Relaxed structures from a DFT study of SiH2I adsorbed on Ni/Si-terminated NiSi(111)

They can include metastable forms and reference structures, such as a clean host or a free molecule. Learned potentials proposed many of the starting structures, and made any amorphous part.

A slab (H2INi42Si49), relaxed in rev-vdW-DF2 with the first 51 atoms held:
94
Lattice="12.2077 0 0 -3.6401 9.4845 0 0 0 25" pbc="T T F"
Si 10.925 0.632 6
Si 5.643 3.794 6
Si 0.36 6.955 6
Ni 10.224 2.833 6.214
Ni 4.942 5.995 6.214
Ni -0.341 9.156 6.214
Si 5.426 0.475 6.349
Si 0.144 3.637 6.349
Si 7.069 6.798 6.349
Si 1.746 1.488 6.425
Si 8.671 4.65 6.425
Si 3.389 7.811 6.425
Ni 3.874 2.291 6.56
Ni -1.409 5.453 6.56
Ni 5.516 8.614 6.56
Si 8.455 1.331 6.774
Si 3.172 4.492 6.774
Si -2.11 7.654 6.774
Ni 6.365 2.25 7.511
Ni 1.083 5.412 7.511
Ni 8.008 8.573 7.511
Ni -0.119 1.743 7.78
Ni 6.806 4.905 7.78
Ni 1.523 8.066 7.78
Si 9.998 2.662 8.517
Si 4.716 5.824 8.517
Si -0.567 8.985 8.517
Ni 2.372 1.702 8.731
Ni 9.297 4.863 8.731
Ni 4.015 8.025 8.731
Si 6.102 0.357 8.942
Si 4.499 2.505 8.866
Si 0.82 3.518 8.942
Si -0.783 5.667 8.866
Si 7.745 6.68 8.942
Si 6.142 8.828 8.866
Ni 8.229 1.16 9.077
Ni 2.947 4.321 9.077
Ni -2.336 7.483 9.077
Si 0.603 0.2 9.291
Si 7.528 3.361 9.291
Si 2.246 6.522 9.291
Ni 10.721 1.119 10.028
Ni 5.438 4.28 10.028
Ni 0.156 7.441 10.028
Ni 4.236 0.612 10.296
Ni -1.046 3.773 10.296
Ni 5.879 6.934 10.296
Si 2.147 1.531 11.033
Si 9.072 4.692 11.033
Si 3.789 7.854 11.033
Ni 6.726 0.554 11.229
Ni 1.44 3.725 11.224
Ni 8.345 6.877 11.249
Si 8.867 1.363 11.405
Si 3.576 4.529 11.401
Si -1.714 7.666 11.414
Si 5.165 2.368 11.465
Si -0.121 5.531 11.503
Si 6.807 8.707 11.457
Ni 0.378 0.011 11.58
Ni 7.305 3.152 11.55
Ni 2.022 6.334 11.575
Si -0.315 2.232 11.794
Si 1.318 8.547 11.798
Si 6.589 5.374 11.856
Ni 9.773 3.154 12.534
Ni -0.799 9.463 12.538
Ni 4.466 6.312 12.626
Ni 3.275 2.6 12.833
Ni 4.907 8.995 12.83
Ni -2.018 5.791 12.87
Si 6.534 0.297 13.634
Si 1.273 3.49 13.627
Si 8.162 6.663 13.623
Ni 5.719 2.522 13.683
Ni 0.422 5.712 13.733
Ni 7.37 8.898 13.676
Si 0.942 0.075 13.941
Si 7.854 3.202 13.9
Si 2.541 6.425 13.947
Si 9.509 1.276 14.032
Ni -0.491 1.893 13.989
Si 4.174 4.364 13.951
Si -1.092 7.586 14.037
Ni 1.111 8.219 13.993
Ni 6.406 5.056 14.138
Si 5.763 7.405 14.222
Si 4.175 0.931 14.251
Si -1.097 4.088 14.25
H 6.432 4.886 15.834
Si 5.908 6.33 16.249
H 6.963 6.787 17.198
I 3.815 5.877 17.495

A slab (H2INi42Si49), relaxed in rev-vdW-DF2 with the first 51 atoms held:
94
Lattice="12.2077 0 0 -3.6401 9.4845 0 0 0 25" pbc="T T F"
Si 10.925 0.632 6
Si 5.643 3.794 6
Si 0.36 6.955 6
Ni 10.224 2.833 6.214
Ni 4.942 5.995 6.214
Ni -0.341 9.156 6.214
Si 5.426 0.475 6.349
Si 0.144 3.637 6.349
Si 7.069 6.798 6.349
Si 1.746 1.488 6.425
Si 8.671 4.65 6.425
Si 3.389 7.811 6.425
Ni 3.874 2.291 6.56
Ni -1.409 5.453 6.56
Ni 5.516 8.614 6.56
Si 8.455 1.331 6.774
Si 3.172 4.492 6.774
Si -2.11 7.654 6.774
Ni 6.365 2.25 7.511
Ni 1.083 5.412 7.511
Ni 8.008 8.573 7.511
Ni -0.119 1.743 7.78
Ni 6.806 4.905 7.78
Ni 1.523 8.066 7.78
Si 9.998 2.662 8.517
Si 4.716 5.824 8.517
Si -0.567 8.985 8.517
Ni 2.372 1.702 8.731
Ni 9.297 4.863 8.731
Ni 4.015 8.025 8.731
Si 6.102 0.357 8.942
Si 4.499 2.505 8.866
Si 0.82 3.518 8.942
Si -0.783 5.667 8.866
Si 7.745 6.68 8.942
Si 6.142 8.828 8.866
Ni 8.229 1.16 9.077
Ni 2.947 4.321 9.077
Ni -2.336 7.483 9.077
Si 0.603 0.2 9.291
Si 7.528 3.361 9.291
Si 2.246 6.522 9.291
Ni 10.721 1.119 10.028
Ni 5.438 4.28 10.028
Ni 0.156 7.441 10.028
Ni 4.236 0.612 10.296
Ni -1.046 3.773 10.296
Ni 5.879 6.934 10.296
Si 2.147 1.531 11.033
Si 9.072 4.692 11.033
Si 3.789 7.854 11.033
Ni 1.437 3.717 11.232
Ni 8.363 6.881 11.229
Ni 6.708 0.562 11.257
Si 8.856 1.341 11.418
Si 3.573 4.517 11.406
Si -1.705 7.667 11.426
Si 5.167 2.38 11.46
Si -0.116 5.528 11.485
Si 6.808 8.69 11.501
Ni 0.382 0.007 11.578
Ni 7.303 3.168 11.579
Ni 2.02 6.334 11.575
Si -0.322 2.224 11.8
Si 6.606 5.389 11.795
Si 1.321 8.543 11.773
Ni 9.763 3.137 12.545
Ni 4.485 6.302 12.545
Ni -0.806 9.458 12.578
Ni 3.284 2.63 12.817
Ni -2 5.77 12.859
Ni 4.912 8.944 12.868
Si 8.195 6.615 13.635
Si 6.511 0.291 13.659
Ni 5.716 2.528 13.68
Si 1.287 3.434 13.655
Ni 0.451 5.671 13.707
Ni 7.363 8.852 13.725
Si 0.929 0.072 13.944
Si 7.847 3.202 13.937
Si 2.583 6.352 13.932
Ni 1.143 8.166 13.95
Si 9.489 1.244 14.034
Ni -0.514 1.87 13.993
Si 4.211 4.379 14.038
Ni 6.42 5.027 13.985
Si -1.064 7.547 14.022
Si 4.142 0.953 14.248
Si -1.078 4.072 14.232
Si 5.839 7.234 14.239
Si 3.627 0.988 16.54
H 2.531 0.051 16.932
I 2.835 3.277 17.158
H 4.833 0.729 17.38

A slab (H2INi42Si49), relaxed in rev-vdW-DF2 with the first 51 atoms held:
94
Lattice="12.2077 0 0 -3.6401 9.4845 0 0 0 25" pbc="T T F"
Si 10.925 0.632 6
Si 5.643 3.794 6
Si 0.36 6.955 6
Ni 10.224 2.833 6.214
Ni 4.942 5.995 6.214
Ni -0.341 9.156 6.214
Si 5.426 0.475 6.349
Si 0.144 3.637 6.349
Si 7.069 6.798 6.349
Si 1.746 1.488 6.425
Si 8.671 4.65 6.425
Si 3.389 7.811 6.425
Ni 3.874 2.291 6.56
Ni -1.409 5.453 6.56
Ni 5.516 8.614 6.56
Si 8.455 1.331 6.774
Si 3.172 4.492 6.774
Si -2.11 7.654 6.774
Ni 6.365 2.25 7.511
Ni 1.083 5.412 7.511
Ni 8.008 8.573 7.511
Ni -0.119 1.743 7.78
Ni 6.806 4.905 7.78
Ni 1.523 8.066 7.78
Si 9.998 2.662 8.517
Si 4.716 5.824 8.517
Si -0.567 8.985 8.517
Ni 2.372 1.702 8.731
Ni 9.297 4.863 8.731
Ni 4.015 8.025 8.731
Si 6.102 0.357 8.942
Si 4.499 2.505 8.866
Si 0.82 3.518 8.942
Si -0.783 5.667 8.866
Si 7.745 6.68 8.942
Si 6.142 8.828 8.866
Ni 8.229 1.16 9.077
Ni 2.947 4.321 9.077
Ni -2.336 7.483 9.077
Si 0.603 0.2 9.291
Si 7.528 3.361 9.291
Si 2.246 6.522 9.291
Ni 10.721 1.119 10.028
Ni 5.438 4.28 10.028
Ni 0.156 7.441 10.028
Ni 4.236 0.612 10.296
Ni -1.046 3.773 10.296
Ni 5.879 6.934 10.296
Si 2.147 1.531 11.033
Si 9.072 4.692 11.033
Si 3.789 7.854 11.033
Ni 1.437 3.717 11.231
Ni 8.363 6.881 11.229
Ni 6.708 0.562 11.257
Si 8.856 1.341 11.418
Si 3.573 4.517 11.406
Si -1.705 7.668 11.426
Si 5.167 2.38 11.46
Si -0.116 5.528 11.486
Si 6.808 8.69 11.501
Ni 0.382 0.007 11.578
Ni 7.303 3.168 11.578
Ni 2.02 6.334 11.575
Si -0.322 2.224 11.8
Si 6.606 5.389 11.795
Si 1.322 8.543 11.773
Ni 9.763 3.137 12.545
Ni 4.485 6.303 12.545
Ni -0.806 9.458 12.578
Ni 3.284 2.629 12.817
Ni -2 5.77 12.86
Ni 4.912 8.944 12.868
Si 8.195 6.616 13.635
Si 6.51 0.291 13.658
Ni 5.716 2.528 13.68
Si 1.287 3.434 13.654
Ni 0.45 5.671 13.707
Ni 7.363 8.852 13.726
Si 0.929 0.072 13.944
Si 7.847 3.202 13.937
Si 2.583 6.352 13.932
Ni 1.143 8.166 13.95
Si 9.489 1.244 14.034
Ni -0.513 1.871 13.993
Si 4.211 4.379 14.038
Ni 6.42 5.027 13.986
Si -1.064 7.547 14.021
Si 4.142 0.953 14.248
Si -1.078 4.072 14.232
Si 5.839 7.234 14.24
Si 3.629 0.989 16.54
H 2.532 0.054 16.932
I 2.837 3.277 17.16
H 4.835 0.727 17.378

A slab (H2INi42Si49), relaxed in rev-vdW-DF2 with the first 51 atoms held:
94
Lattice="12.2077 0 0 -3.6401 9.4845 0 0 0 25" pbc="T T F"
Si 10.925 0.632 6
Si 5.643 3.794 6
Si 0.36 6.955 6
Ni 10.224 2.833 6.214
Ni 4.942 5.995 6.214
Ni -0.341 9.156 6.214
Si 5.426 0.475 6.349
Si 0.144 3.637 6.349
Si 7.069 6.798 6.349
Si 1.746 1.488 6.425
Si 8.671 4.65 6.425
Si 3.389 7.811 6.425
Ni 3.874 2.291 6.56
Ni -1.409 5.453 6.56
Ni 5.516 8.614 6.56
Si 8.455 1.331 6.774
Si 3.172 4.492 6.774
Si -2.11 7.654 6.774
Ni 6.365 2.25 7.511
Ni 1.083 5.412 7.511
Ni 8.008 8.573 7.511
Ni -0.119 1.743 7.78
Ni 6.806 4.905 7.78
Ni 1.523 8.066 7.78
Si 9.998 2.662 8.517
Si 4.716 5.824 8.517
Si -0.567 8.985 8.517
Ni 2.372 1.702 8.731
Ni 9.297 4.863 8.731
Ni 4.015 8.025 8.731
Si 6.102 0.357 8.942
Si 4.499 2.505 8.866
Si 0.82 3.518 8.942
Si -0.783 5.667 8.866
Si 7.745 6.68 8.942
Si 6.142 8.828 8.866
Ni 8.229 1.16 9.077
Ni 2.947 4.321 9.077
Ni -2.336 7.483 9.077
Si 0.603 0.2 9.291
Si 7.528 3.361 9.291
Si 2.246 6.522 9.291
Ni 10.721 1.119 10.028
Ni 5.438 4.28 10.028
Ni 0.156 7.441 10.028
Ni 4.236 0.612 10.296
Ni -1.046 3.773 10.296
Ni 5.879 6.934 10.296
Si 2.147 1.531 11.033
Si 9.072 4.692 11.033
Si 3.789 7.854 11.033
Ni 6.725 0.561 11.224
Ni 8.366 6.879 11.229
Ni 1.417 3.721 11.264
Si 8.863 1.362 11.418
Si 3.57 4.501 11.417
Si -1.702 7.684 11.401
Si 5.165 2.367 11.504
Si -0.116 5.545 11.452
Si 6.805 8.691 11.469
Ni -3.262 9.475 11.546
Ni 7.309 3.171 11.581
Ni 2.024 6.332 11.579
Si -0.328 2.207 11.823
Si 6.602 5.385 11.799
Si 1.331 8.554 11.794
Ni 4.485 6.3 12.538
Ni -0.789 9.47 12.532
Ni 9.755 3.148 12.622
Ni -2.009 5.821 12.807
Ni 4.921 8.928 12.845
Ni 3.265 2.625 12.872
Si 6.554 0.318 13.628
Si 1.226 3.481 13.648
Si 8.187 6.604 13.631
Ni 5.708 2.544 13.731
Ni 0.448 5.719 13.664
Ni 7.373 8.838 13.684
Si 0.937 0.048 13.884
Si 2.583 6.385 13.938
Si 9.481 1.211 13.979
Si 7.833 3.251 13.957
Si 4.195 4.417 14.039
Ni 6.399 5.048 13.995
Si -1.052 7.578 14.021
Ni 1.153 8.207 13.989
Ni -0.508 1.889 14.053
Si -1.168 4.22 14.239
Si 5.831 7.247 14.242
Si 4.188 0.921 14.251
Si -1.6 4.196 16.538
I -0.439 2.014 17.034
H 9.194 4.014 16.984
H -0.944 5.247 17.372
